Relaxed point defects in Y2Zr3N6 (C2/m)

Each is one defect in a periodic cell, named by the atoms that it adds and removes. Nearby atoms may have rearranged, and its site needn't be the most stable one. Unless it was free, the lattice is the bulk crystal's, which may come from another functional.

One N vacancy (N47Y16Zr24), relaxed in r2SCAN:
87
Lattice="11.4293 0 -0.0028 -1.9073 9.8362 5.5265 0 -19.6723 0" pbc="T T T"
Y 5.731 -18.033 -0.001
Y 8.584 -16.416 0.007
Y 2.852 -13.119 0.008
Y 5.729 -8.17 0.011
Y 11.417 -8.207 0.027
Y 8.572 -6.556 0
Y 2.84 -3.232 0.028
Y 5.725 -1.667 0.002
Y 11.419 -1.677 0
N 6.723 -16.505 1.546
N 6.725 -13.018 1.539
N 3.882 -11.577 1.543
N 9.585 -11.58 1.541
N 3.874 -8.085 1.542
N 9.593 -8.09 1.537
N 1.02 -6.67 1.538
N 6.731 -6.661 1.54
N 1.015 -3.18 1.544
N 6.736 -3.181 1.545
N 3.886 -1.744 1.536
N 9.584 -1.748 1.542
N 3.87 1.736 1.543
N 3.676 -14.761 1.589
N 9.407 -14.764 1.593
N 1.027 -13.017 1.566
N 0.847 -9.846 1.582
N 6.559 -9.83 1.571
N 3.689 -4.916 1.585
N 9.409 -4.918 1.586
N 0.831 -0.001 1.585
N 6.557 -0.004 1.581
N 9.61 1.764 1.555
Zr 7.57 -14.718 2.719
Zr 4.795 -13.126 2.738
Zr 7.646 -11.436 2.749
Zr 1.921 -8.223 2.747
Zr 1.886 -4.914 2.741
Zr 7.604 -4.909 2.748
Zr 4.738 -0.026 2.732
Zr 10.454 0.037 2.731
Zr 4.738 3.297 2.743
Zr -0.94 -13.148 2.753
Zr 1.906 -11.412 2.758
Zr -0.942 -9.844 2.77
Zr 4.772 -9.84 2.765
Zr 7.615 -8.22 2.752
Zr 4.759 -6.527 2.768
Zr 10.466 -6.533 2.773
Zr 4.746 -3.313 2.771
Zr 10.449 -3.31 2.772
Zr 1.854 -1.63 2.787
Zr 7.615 -1.608 2.759
Zr 1.914 1.539 2.828
Zr 7.558 1.596 2.787
Zr 10.319 3.337 2.872
Zr 1.972 5.036 2.869
N 2.973 -9.847 3.938
N 5.827 -4.918 3.944
N 2.95 0.015 3.931
N 8.68 -0.006 3.945
N -0.049 1.76 3.946
N 2.764 3.169 3.948
N 0.109 4.914 3.926
N 5.829 4.924 3.937
N -0.066 -11.575 3.978
N 5.642 -11.581 3.973
N 8.691 -9.837 3.95
N -0.07 -8.096 3.987
N 5.655 -8.093 3.977
N 2.787 -6.678 3.992
N 8.513 -6.68 3.987
N 0.116 -4.934 3.954
N 2.787 -3.176 3.982
N 8.511 -3.176 3.981
N -0.058 -1.759 3.986
N 5.641 -1.746 3.979
N 5.657 1.753 3.98
N 8.518 3.165 3.993
N 2.785 6.646 3.987
N 8.497 6.668 3.968
Y 9.496 -8.237 5.481
Y 1.01 -6.588 5.478
Y 6.67 -3.255 5.506
Y -1.899 -1.659 5.516
Y 3.803 -1.649 5.516
Y 0.945 3.265 5.516
Y 6.667 6.577 5.517
